Relaxed structures from a DFT study of these cases:
- an O vacancy with added H and F near the interface of amorphous Al2O3 on amorphous InGaZn4O7
- an O vacancy near the interface of amorphous Al2O3 on amorphous InGaZn4O7

They can include metastable forms and reference structures, such as a clean host or a free molecule. Learned potentials proposed many of the starting structures, and made any amorphous part.

A periodic cell (Al52FGa11HIn11O154Zn44, charge +2), relaxed in r2SCAN:
274
Lattice="11 0 0 0 11 0 0 0 25.5228" pbc="T T T"
Al 3.623 1.377 0.037
Zn 3.542 4.394 0.066
Zn 0.554 1.353 0.228
O 5.501 3.904 0.177
O 8.561 7.764 0.179
Al 10.679 4.58 0.359
Zn 2.231 7.011 0.438
Zn 5.092 8.655 0.404
Ga 6.64 0.511 0.522
Zn 10.509 7.912 0.468
O 6.998 9.74 0.591
In 7.562 5.823 0.686
O 3.213 8.88 0.813
Zn 8.613 2.315 1.426
O 2.982 5.605 1.449
O 6.01 7.205 1.437
O 3.937 1.894 1.697
O 10.416 1.562 1.84
O 6.868 1.376 2.126
O 7.75 3.988 2.071
O 10.846 4.467 2.149
O 0.882 7.607 2.091
In 7.743 8.456 2.136
In 5.692 3.199 2.284
Zn 4.463 6.516 2.387
Zn 1.348 5.689 2.595
O 8.7 6.601 2.568
Zn 2.366 8.909 2.661
Zn 10.702 10.898 2.806
Ga 3.045 0.96 3.046
O 9.537 9.355 2.978
O 1.662 10.692 3.034
Zn 0.33 2.775 3.181
O 4.869 4.877 3.333
Zn 10.487 7.674 3.523
In 8.942 4.815 3.642
O 3.794 7.9 3.628
O 6.951 9.575 3.677
Zn 6.321 0.605 3.84
O 2.157 2.433 3.814
O 4.404 10.975 3.792
O 5.456 2.494 4.4
Zn 5.244 8.967 4.442
O 1.942 5.457 4.457
Ga 8.652 10.002 4.632
O 10.194 3.366 4.719
In 3.426 3.845 4.671
O 10.284 0.159 4.806
Zn 5.736 5.765 4.837
O 0.945 8.38 4.827
O 9.954 6.317 5.047
Zn 2.616 7.28 5.082
Zn 1.047 10.333 5.186
O 7.56 5.012 5.273
O 7.662 0.431 5.361
O 6.362 7.393 5.577
Zn 4.317 0.586 5.654
In 0.371 4.825 5.761
Zn 9.426 1.579 5.902
Ga 8.136 6.851 5.915
O 8.923 8.646 5.864
O 2.464 0.273 6.148
O 4.651 4.666 6.099
In 6.449 3.249 6.174
O 4.99 9.764 6.212
In 10.789 7.958 6.58
O 1.833 3.59 6.67
O 3.277 7.688 6.841
Zn 6.615 10.786 6.888
O 5.41 1.461 7.048
Zn 1.519 1.663 6.974
O 8.199 2.471 7.139
Zn 5.355 8.131 7.229
Zn 2.913 9.612 7.325
O 0.575 6.168 7.444
O 0.847 9.486 7.444
O 10.717 1.49 7.58
O 8.711 6.82 7.742
Zn 4.679 5.123 7.974
O 6.24 4.025 8.225
Zn 2.347 6.797 8.239
O 6.715 9.598 8.401
Zn 9.7 2.858 8.52
Ga 1.979 3.825 8.527
O 5.599 6.753 8.548
Zn 4.23 1.176 8.553
Zn 0.076 10.831 8.569
Zn 6.974 2.315 8.756
Zn 7.301 5.595 8.828
O 2.565 2.105 8.89
Zn 10.252 5.713 8.941
O 3.847 10.29 8.927
O 3.126 5.103 9.142
In 8.283 8.451 9.08
O 8.803 4.447 9.341
O 0.414 3.999 9.448
O 9.496 10.076 9.582
O 5.674 1.389 9.931
O 2.405 7.641 9.916
Zn 5.645 10.199 10.04
O 8.563 2.008 10.065
O 1.137 10.936 10.229
O 10.456 7.111 10.277
O 7.526 7.046 10.428
Zn 5.518 7.264 10.402
Ga 8.513 0.291 10.684
In 2.822 9.576 10.659
In 2.134 1.667 10.941
Ga 8.426 3.66 11.068
Ga 1.091 7.204 11.087
Zn 3.477 5.104 11.174
Zn 10.738 9.837 11.234
O 4.74 8.817 11.26
O 7.133 10.328 11.293
Ga 5.383 2.463 11.373
O 6.619 3.85 11.401
Zn 0.394 4.356 11.395
O 3.685 3.18 11.559
Zn 8.986 6.921 11.719
O 3.447 0.282 11.808
O 9.589 4.912 11.839
O 4.931 6.112 11.966
O 1.176 8.792 12.023
O 9.699 0.241 12.096
O 0.669 2.572 12.147
O 1.691 5.718 12.119
O 9.344 8.605 12.65
Zn 6.467 5.281 12.765
O 8.54 2.661 12.945
Ga 10.149 1.751 12.955
Zn 4.737 7.828 12.973
Zn 7.72 9.6 12.975
O 5.605 1.608 13.152
Al 4.058 0.53 13.401
Zn 10.981 8.689 13.636
O 7.986 6.164 13.659
Zn 9.599 5.147 13.776
O 3.005 7.525 13.898
Al 1.886 6.143 14.003
Ga 7.145 2.369 14.102
Zn 4.395 3.135 14.101
O 6.348 8.351 14.097
O 3.092 1.723 14.198
Zn 1.411 2.615 14.153
F 2.798 4.528 14.166
O 0.18 6.806 14.177
O 6.182 4.028 14.351
O 10.896 4.006 14.449
O 4.207 10.019 14.372
O 10.992 1.276 14.469
O 7.218 10.691 14.581
O 1.249 9.679 14.824
Al 2.852 8.932 14.923
Al 7.569 7.314 14.957
Al 5.806 9.796 15.238
Al 0.323 0.005 15.562
O 7.824 1.911 15.781
O 1.73 5.943 15.921
O 9.069 7.771 15.86
Al 8.126 0.198 15.983
Al 5.933 4.811 16.026
O 4.316 5.653 15.984
Al 0.059 6.795 15.956
O 9.691 10.395 15.966
O 4.521 3.231 16.165
Al 10.898 3.916 16.179
O 6.724 6.443 16.215
O 1.598 3.22 16.269
Al 2.994 4.397 16.272
O 5.338 0.191 16.561
O 3.153 8.364 16.599
O 10.142 5.491 16.693
O 6.387 8.948 16.696
O 7.435 4.217 16.944
O 0.314 8.23 17.038
Al 9.68 8.963 16.994
O 0.942 0.497 17.058
Al 4.847 1.79 17.147
O 9.921 2.954 17.228
Al 3.554 6.562 17.319
Al 8.003 2.589 17.496
Al 1.629 1.971 17.568
Al 8.583 5.392 17.593
O 7.755 0.018 17.73
Al 6.416 7.505 17.793
Al 1.853 8.775 17.755
O 3.296 1.529 17.982
O 3.032 4.83 17.995
Al 6.104 10.285 17.994
O 6.191 2.396 18.18
H 1.52 6.472 18.398
O 4.951 6.667 18.439
O 7.763 6.629 18.564
O 2.214 7.144 18.551
O 9.492 9.439 18.687
O 1.117 2.977 18.929
O 2.285 10.008 18.866
O 8.82 1.921 19.042
Al 10.21 3.106 19.104
O 9.148 4.591 19.131
O 5.995 8.854 19.08
Al 8.953 0.162 19.241
O 5.135 0.184 19.346
Al 3.373 0.342 19.296
Al 2.526 4.201 19.576
Al 5.773 3.121 19.715
O 6.433 4.738 20.023
O 3.977 3.135 20.118
O 1.107 5.379 20.055
Al 5.167 5.965 20.073
Al 10.003 8.523 20.092
Al 8.157 5.656 20.182
O 0.74 8.425 20.155
O 10.696 0.281 20.262
Al 2.028 7.014 20.448
O 9.338 7.008 20.479
Al 1.185 10.163 20.466
O 3.533 5.626 20.623
Al 5.066 8.661 20.579
O 7.784 10.827 20.562
O 2.461 0.421 20.804
Al 6.145 0.367 20.919
O 10.527 3.069 20.931
O 3.314 8.328 20.96
O 5.962 2.107 21.144
O 5.861 7.167 21.182
Al 0.519 4.435 21.424
Al 10.749 1.472 21.67
O 9.54 9.209 21.661
O 5.296 9.995 21.666
Al 4.333 2.638 21.856
O 2.146 3.838 21.992
O 8.348 5.572 22.037
O 1.827 6.676 22.188
Al 9.034 7.313 22.215
Al 8.429 10.505 22.24
O 0.963 10.082 22.379
O 9.246 1.157 22.529
Al 3.278 5.347 22.536
Al 2.364 0.344 22.605
O 3.993 1.157 22.753
O 4.713 4.11 22.807
Al 2.99 8.097 22.796
O 1.087 1.652 22.907
O 6.841 0.345 22.965
O 10.755 4.855 22.971
O 7.633 7.967 23.008
Al 5.984 7.231 23.099
O 4.218 6.84 23.152
O 10.441 7.516 23.299
O 7.536 3.395 23.405
Al 8.927 4.607 23.365
Al 10.623 9.33 23.412
Al 5.077 10.568 23.404
O 3.266 9.86 23.495
Al 7.903 1.681 23.56
Al 0.816 6.374 23.707
Al 1.642 3.283 23.759
O 8.966 9.971 23.91
Al 6.028 4.235 24.021
O 2.266 5.093 24.089
O 5.751 8.879 24.105
O 6.545 5.894 24.216
O 1.956 7.878 24.269
Al 7.705 8.904 24.573
O 3.041 2.753 24.717
Al 2.123 9.59 25.044
O 5.052 0.434 25.081
O 0.401 3.171 25.101
O 9.066 4.736 25.144
O 0.3 9.551 25.116
O 8.011 1.482 25.281
O 2.174 0.353 25.476
O 0.336 6.152 25.454

A periodic cell (Al52FGa11HIn11O154Zn44, charge +2), relaxed in r2SCAN:
274
Lattice="11 0 0 0 11 0 0 0 25.5228" pbc="T T T"
Al 3.614 1.354 0.041
Zn 3.528 4.366 0.052
Zn 0.549 1.328 0.215
O 5.487 3.879 0.188
O 8.563 7.758 0.184
Al 10.68 4.561 0.347
Zn 2.242 6.982 0.409
Zn 10.514 7.895 0.447
Zn 5.091 8.647 0.407
Ga 6.643 0.504 0.519
O 7.004 9.735 0.593
In 7.571 5.827 0.689
O 3.208 8.849 0.802
Zn 8.616 2.317 1.422
O 2.986 5.586 1.439
O 6.019 7.203 1.443
O 3.924 1.891 1.7
O 10.418 1.558 1.839
O 6.866 1.375 2.126
O 7.749 3.986 2.076
O 10.845 4.456 2.142
O 0.88 7.597 2.084
In 7.748 8.46 2.135
In 5.691 3.19 2.272
Zn 4.463 6.51 2.367
Zn 1.342 5.686 2.571
O 8.706 6.607 2.576
Zn 2.362 8.9 2.637
Zn 10.715 10.897 2.799
O 9.542 9.365 2.975
O 1.672 10.684 3.046
Ga 3.051 0.954 3.052
Zn 0.333 2.77 3.172
O 4.883 4.874 3.319
Zn 10.484 7.674 3.504
In 8.944 4.815 3.637
O 3.81 7.905 3.605
O 6.961 9.583 3.679
Zn 6.335 0.596 3.832
O 2.154 2.422 3.833
O 4.415 10.971 3.797
O 5.435 2.487 4.414
O 1.952 5.462 4.436
Zn 5.239 8.988 4.436
In 3.439 3.851 4.638
Ga 8.667 10.019 4.621
O 10.204 3.372 4.72
O 10.305 0.174 4.803
Zn 5.745 5.78 4.814
O 0.955 8.392 4.806
O 9.949 6.327 5.039
Zn 2.623 7.293 5.045
Zn 1.078 10.348 5.177
O 7.56 5.015 5.268
O 7.68 0.448 5.359
O 6.372 7.402 5.562
Zn 4.366 0.621 5.655
In 0.378 4.85 5.735
O 8.933 8.663 5.85
Zn 9.431 1.593 5.888
Ga 8.146 6.872 5.903
O 2.506 0.31 6.143
O 4.649 4.682 6.074
In 6.455 3.269 6.162
O 5.033 9.794 6.218
In 10.803 8.011 6.554
O 1.833 3.609 6.667
O 3.308 7.736 6.786
Zn 1.492 1.694 6.865
Zn 6.66 10.781 6.903
O 5.453 1.476 7.078
O 8.212 2.491 7.135
Zn 5.397 8.152 7.215
Zn 2.935 9.641 7.33
O 0.579 6.213 7.402
O 0.852 9.557 7.402
O 10.739 1.519 7.577
O 8.679 6.844 7.735
Zn 4.668 5.138 7.936
O 6.224 4.043 8.219
Zn 2.37 6.824 8.151
O 6.785 9.574 8.41
Zn 9.705 2.887 8.498
Ga 1.953 3.839 8.518
O 5.567 6.767 8.54
Zn 4.223 1.226 8.552
Zn 0.105 10.868 8.588
Zn 6.968 2.325 8.723
Zn 7.271 5.645 8.785
Zn 10.208 5.756 8.84
O 3.858 10.347 8.929
O 2.611 2.191 8.997
O 3.097 5.155 9.096
In 8.374 8.455 9.177
O 8.778 4.494 9.281
O 0.368 4.063 9.388
O 9.527 10.155 9.621
O 2.295 7.827 9.738
O 5.696 1.401 9.932
Zn 5.672 10.203 9.999
O 8.561 2.069 10.085
O 10.29 7.206 10.156
O 1.137 0.009 10.272
Zn 5.532 7.306 10.385
O 7.504 7.048 10.468
Ga 8.487 0.342 10.683
In 2.827 9.654 10.672
Ga 0.959 7.36 10.848
In 2.136 1.726 11.011
Ga 8.422 3.764 10.983
Zn 3.505 5.177 11.048
O 4.724 8.853 11.217
Zn 0.351 4.407 11.34
Zn 10.738 9.996 11.331
O 7.154 10.301 11.277
Ga 5.451 2.458 11.381
O 6.644 3.878 11.412
O 3.782 3.291 11.655
Zn 8.94 6.917 11.819
O 3.438 0.347 11.875
O 9.571 4.945 11.852
O 1.631 5.869 11.852
O 4.903 6.154 11.948
O 1.141 8.808 11.977
O 0.629 2.651 12.112
O 9.598 0.336 12.164
Zn 6.447 5.334 12.746
O 9.379 8.624 12.68
Zn 4.796 7.914 12.941
Ga 10.137 1.843 13.001
Zn 7.771 9.667 13.003
O 5.65 1.609 13.133
O 8.559 2.829 13.164
Al 4.077 0.625 13.469
Al 1.909 6.321 13.589
Zn 4.251 3.433 13.718
O 7.979 6.148 13.66
Zn 0.017 8.707 13.661
Zn 9.357 4.768 13.846
O 3.057 7.619 13.804
F 2.656 4.795 14.016
O 6.36 8.37 14.089
O 3.164 1.924 14.176
Ga 7.056 2.406 14.177
Zn 1.418 2.692 14.251
O 6.051 4.074 14.316
O 0.085 1.269 14.401
O 0.434 6.895 14.351
O 4.198 10.082 14.41
O 10.983 4.058 14.472
O 7.202 10.713 14.6
O 1.264 9.734 14.798
Al 2.84 8.947 14.938
Al 7.544 7.301 14.968
Al 5.8 9.797 15.256
Al 0.335 0.04 15.559
O 7.805 1.934 15.837
O 9.042 7.909 15.818
Al 8.103 0.223 16.005
Al 5.845 4.76 16.044
Al 10.731 6.888 15.977
O 9.688 10.478 15.95
O 4.13 5.547 16.055
Al 0.012 4.166 16.224
O 6.646 6.404 16.183
O 1.723 3.205 16.29
O 4.731 3.158 16.3
O 9.651 5.507 16.276
O 3.077 8.262 16.549
O 5.366 0.146 16.594
Al 3.241 4.077 16.569
O 1.041 5.696 16.685
O 6.369 8.896 16.69
O 7.297 4.172 16.994
Al 9.662 9.078 17.016
O 0.889 0.538 17.069
O 0.24 8.266 17.06
O 10.062 3.111 17.235
Al 4.939 1.708 17.274
Al 8.006 2.616 17.535
Al 8.449 5.362 17.544
Al 3.527 6.47 17.505
Al 1.607 1.968 17.599
H 1.14 5.796 17.65
O 7.759 10.941 17.738
Al 6.385 7.468 17.795
Al 1.845 8.628 17.823
O 3.306 1.52 17.981
Al 6.112 10.217 18.006
O 3.115 4.709 18.169
O 6.277 2.299 18.317
O 5.022 6.536 18.458
O 7.752 6.632 18.549
O 2.353 7.164 18.628
O 9.482 9.452 18.721
O 2.227 10.008 18.818
O 8.916 1.894 18.95
O 1.152 2.922 19.006
Al 10.26 3.135 19.08
O 9.121 4.59 19.076
O 5.942 8.8 19.082
O 5.118 0.149 19.331
Al 8.977 0.156 19.255
Al 3.344 0.297 19.274
Al 2.533 4.133 19.746
Al 5.807 3.09 19.796
O 6.465 4.705 20.078
O 1.08 5.329 20.064
Al 5.182 5.916 20.121
O 0.722 8.413 20.145
Al 9.995 8.504 20.093
O 4.015 3.06 20.196
Al 8.164 5.643 20.172
O 10.691 0.271 20.281
Al 1.986 6.975 20.365
Al 1.179 10.141 20.445
O 9.326 6.992 20.476
Al 5.033 8.626 20.598
O 7.788 10.839 20.563
O 3.561 5.561 20.68
O 2.472 0.374 20.802
Al 6.135 0.33 20.892
O 10.476 3.075 20.933
O 3.301 8.316 20.981
O 6.006 2.059 21.213
O 5.854 7.147 21.206
Al 0.474 4.434 21.435
Al 10.735 1.473 21.663
O 9.521 9.188 21.662
O 5.309 9.971 21.668
Al 4.38 2.582 21.913
O 2.114 3.818 21.961
O 8.352 5.555 22.037
O 1.811 6.65 22.159
Al 9.021 7.3 22.215
Al 8.426 10.495 22.249
O 0.962 10.047 22.378
O 9.238 1.148 22.535
Al 3.269 5.333 22.536
Al 2.357 0.303 22.595
O 3.991 1.109 22.78
O 4.705 4.074 22.844
Al 2.963 8.066 22.773
O 1.084 1.627 22.894
O 6.849 0.301 23.012
O 10.739 4.834 22.994
O 7.625 7.944 23.023
Al 5.97 7.216 23.116
O 4.203 6.82 23.174
O 10.429 7.496 23.299
O 7.527 3.381 23.419
Al 8.913 4.594 23.372
Al 10.624 9.31 23.405
Al 5.076 10.54 23.41
O 3.261 9.829 23.501
Al 7.895 1.663 23.564
Al 1.631 3.254 23.742
Al 0.807 6.357 23.689
O 8.976 9.953 23.914
Al 6.026 4.22 24.041
O 2.253 5.06 24.075
O 5.748 8.86 24.116
O 6.54 5.877 24.232
O 1.938 7.852 24.255
Al 7.706 8.897 24.572
O 3.024 2.723 24.712
Al 2.122 9.566 25.031
O 5.045 0.41 25.1
O 0.392 3.145 25.092
O 0.301 9.534 25.113
O 9.059 4.721 25.154
O 8.016 1.478 25.289
O 0.34 6.132 25.449
O 2.17 0.325 25.495

A periodic cell (Al52FGa11HIn11O154Zn44, charge +2), relaxed in r2SCAN:
274
Lattice="11 0 0 0 11 0 0 0 25.5228" pbc="T T T"
Al 3.612 1.376 0.029
Zn 3.51 4.38 0.06
Zn 0.555 1.365 0.218
O 5.47 3.889 0.198
O 8.569 7.78 0.19
Al 10.677 4.591 0.349
Zn 2.229 7.004 0.417
Zn 5.092 8.659 0.408
Ga 6.641 0.521 0.527
Zn 10.515 7.915 0.477
O 7.01 9.752 0.587
In 7.572 5.847 0.704
O 3.205 8.869 0.805
Zn 8.611 2.336 1.438
O 2.979 5.607 1.442
O 6.011 7.22 1.451
O 3.911 1.91 1.691
O 10.422 1.582 1.84
O 6.858 1.389 2.135
O 7.746 4.005 2.086
O 10.85 4.478 2.142
O 0.878 7.612 2.107
In 7.747 8.477 2.136
In 5.686 3.212 2.288
Zn 4.456 6.525 2.386
Zn 1.347 5.7 2.598
O 8.698 6.62 2.584
Zn 2.371 8.911 2.648
Zn 10.697 10.915 2.786
Ga 3.046 0.976 3.048
O 9.543 9.373 2.975
O 1.664 10.698 3.038
Zn 0.333 2.794 3.183
O 4.868 4.895 3.342
Zn 10.49 7.692 3.543
O 3.795 7.912 3.636
In 8.943 4.833 3.655
O 6.952 9.593 3.679
O 2.155 2.437 3.84
O 4.397 10.994 3.809
Zn 6.315 0.621 3.852
O 5.455 2.515 4.404
O 1.947 5.471 4.464
Zn 5.256 8.969 4.455
Ga 8.658 10.025 4.625
O 10.202 3.385 4.727
In 3.433 3.86 4.674
O 10.294 0.18 4.798
Zn 5.738 5.783 4.846
O 0.951 8.404 4.856
O 9.96 6.332 5.058
Zn 2.622 7.298 5.098
Zn 1.074 10.36 5.121
O 7.562 5.034 5.287
O 7.667 0.445 5.368
O 6.362 7.409 5.593
Zn 4.31 0.573 5.677
In 0.378 4.846 5.771
O 8.936 8.665 5.842
Zn 9.431 1.591 5.897
Ga 8.142 6.883 5.923
O 4.649 4.683 6.111
O 2.451 0.258 6.175
In 6.448 3.268 6.175
O 5.008 9.771 6.223
In 10.788 7.99 6.604
O 1.831 3.597 6.691
O 3.284 7.695 6.862
Zn 6.631 10.783 6.899
Zn 1.516 1.677 6.958
O 5.415 1.467 7.05
O 8.208 2.485 7.135
Zn 5.364 8.147 7.256
Zn 2.886 9.606 7.361
O 0.584 6.187 7.452
O 10.726 1.493 7.587
O 0.856 9.444 7.559
O 8.717 6.879 7.753
Zn 4.677 5.138 7.989
O 6.245 4.044 8.229
Zn 2.342 6.824 8.269
O 6.734 9.594 8.421
Zn 9.722 2.878 8.505
Ga 1.974 3.836 8.547
Zn 4.236 1.179 8.555
O 5.596 6.769 8.581
Zn 0.086 10.849 8.6
Zn 6.985 2.323 8.728
Zn 7.3 5.645 8.794
O 2.6 2.138 8.943
O 3.853 10.296 8.947
Zn 10.28 5.755 8.956
O 3.127 5.111 9.164
In 8.31 8.47 9.158
O 8.815 4.494 9.264
O 0.409 4.016 9.463
O 9.49 10.134 9.616
O 5.698 1.41 9.914
O 2.412 7.639 9.961
Zn 5.637 10.19 10.046
O 8.568 2.058 10.083
O 10.435 7.156 10.293
O 1.145 10.966 10.262
Zn 5.537 7.286 10.445
O 7.538 7.045 10.476
Ga 8.488 0.336 10.704
In 2.821 9.591 10.685
In 2.164 1.68 10.973
Ga 8.446 3.754 10.971
Ga 1.066 7.245 11.117
Zn 3.455 5.164 11.181
O 4.731 8.823 11.307
Zn 10.722 9.91 11.276
O 7.118 10.346 11.299
Ga 5.453 2.474 11.359
O 6.672 3.872 11.421
Zn 0.418 4.36 11.432
O 3.78 3.245 11.678
O 3.507 0.319 11.803
O 9.604 4.92 11.817
Zn 9.008 6.919 11.802
O 4.924 6.128 11.992
O 1.172 8.844 12.031
O 9.65 0.318 12.133
O 0.704 2.574 12.15
O 1.667 5.746 12.13
O 9.331 8.662 12.64
Zn 6.477 5.324 12.764
Ga 10.174 1.807 12.982
Zn 4.642 7.811 13.024
Zn 7.678 9.592 12.984
O 5.699 1.608 13.117
O 8.621 2.831 13.14
Al 4.142 0.542 13.4
Zn 10.965 8.787 13.649
O 8.027 6.117 13.669
Zn 4.34 3.278 13.811
Zn 9.454 4.801 13.788
Al 1.752 6.111 14.036
O 2.924 7.501 13.989
Ga 7.117 2.44 14.134
O 6.327 8.287 14.132
O 3.224 1.766 14.197
Zn 1.491 2.573 14.229
F 2.925 4.692 14.208
O 0.171 6.95 14.205
O 4.192 9.997 14.341
O 0.122 4.139 14.35
O 6.117 4.074 14.353
O 0.012 1.324 14.484
O 7.168 10.645 14.606
O 1.217 9.771 14.825
Al 2.78 8.972 14.936
Al 7.583 7.268 14.959
Al 5.759 9.751 15.249
Al 0.311 0.078 15.618
O 7.809 1.919 15.799
O 9.045 7.862 15.849
Al 10.825 6.883 15.93
Al 8.084 0.201 15.97
O 1.468 5.754 15.992
O 9.662 10.455 15.97
O 1.851 3.2 16.15
Al 0.266 4.247 16.119
Al 5.881 4.784 16.087
O 4.276 5.776 16.153
O 4.607 3.358 16.275
Al 3.089 4.436 16.321
O 6.823 6.365 16.268
O 9.899 5.478 16.456
O 5.268 0.205 16.552
O 3.101 8.467 16.613
O 6.274 8.915 16.732
O 7.344 4.106 17.024
Al 9.683 9.035 16.999
O 0.858 0.574 17.122
Al 4.701 1.798 17.122
O 0.263 8.233 17.06
O 10.729 3.133 17.339
Al 3.666 6.886 17.388
Al 8.482 5.358 17.526
Al 1.406 2.143 17.586
Al 7.689 2.43 17.552
O 7.658 0.085 17.719
Al 6.478 7.529 17.872
Al 1.785 8.685 17.907
O 3.185 1.598 17.955
Al 6.016 10.298 17.995
O 2.845 4.702 18.14
H 2.077 5.302 18.205
O 6.046 2.308 18.266
O 5.037 6.653 18.494
O 7.802 6.626 18.591
O 2.401 7.186 18.588
O 9.423 9.476 18.68
O 8.939 1.957 18.764
O 2.195 10.072 18.85
O 9.155 4.588 19.049
Al 10.306 3.183 19.079
O 6.045 8.881 19.126
Al 8.979 0.214 19.214
Al 3.26 0.419 19.257
O 1.235 2.826 19.254
O 5.03 0.148 19.351
Al 5.744 3.107 19.786
Al 2.488 4.028 19.898
O 6.441 4.708 20.035
O 1.073 5.359 20.052
Al 5.186 5.95 20.129
O 0.715 8.456 20.053
Al 9.973 8.515 20.052
O 3.998 3.047 20.234
Al 8.21 5.63 20.158
O 10.646 0.323 20.263
Al 2.005 6.984 20.338
Al 1.15 10.196 20.437
O 9.399 6.97 20.481
O 7.791 10.944 20.534
Al 5.05 8.659 20.59
O 3.563 5.554 20.66
O 2.442 0.418 20.824
Al 6.109 0.337 20.856
O 10.388 3.133 20.954
O 3.316 8.322 20.959
O 6.018 2.07 21.187
O 5.858 7.172 21.212
Al 0.41 4.496 21.423
O 9.469 9.2 21.607
Al 10.726 1.527 21.652
O 5.333 9.983 21.682
Al 4.425 2.575 21.942
O 2.071 3.868 21.925
O 8.333 5.569 22.02
O 1.81 6.686 22.139
Al 9.023 7.328 22.197
Al 8.428 10.541 22.222
O 0.929 10.074 22.363
O 9.246 1.179 22.545
Al 3.264 5.356 22.528
Al 2.346 0.327 22.599
O 4 1.115 22.791
O 4.701 4.085 22.847
Al 2.968 8.085 22.759
O 1.079 1.666 22.884
O 6.857 0.324 23.023
O 10.718 4.885 22.998
O 7.632 7.94 23.038
Al 5.973 7.23 23.12
O 4.203 6.832 23.163
O 10.432 7.534 23.28
O 7.515 3.398 23.43
Al 8.89 4.627 23.375
Al 10.624 9.334 23.42
Al 5.087 10.556 23.414
O 3.252 9.844 23.487
Al 7.902 1.682 23.579
Al 1.619 3.284 23.73
Al 0.804 6.391 23.682
O 8.979 9.97 23.887
Al 6.016 4.236 24.059
O 2.244 5.078 24.055
O 5.746 8.873 24.116
O 6.535 5.89 24.242
O 1.944 7.867 24.249
Al 7.714 8.915 24.567
O 3.017 2.746 24.697
Al 2.125 9.581 25.029
O 5.044 0.424 25.105
O 0.389 3.178 25.086
O 0.304 9.545 25.121
O 9.054 4.748 25.156
O 8.021 1.494 25.303
O 0.339 6.162 25.445
O 2.166 0.348 25.468
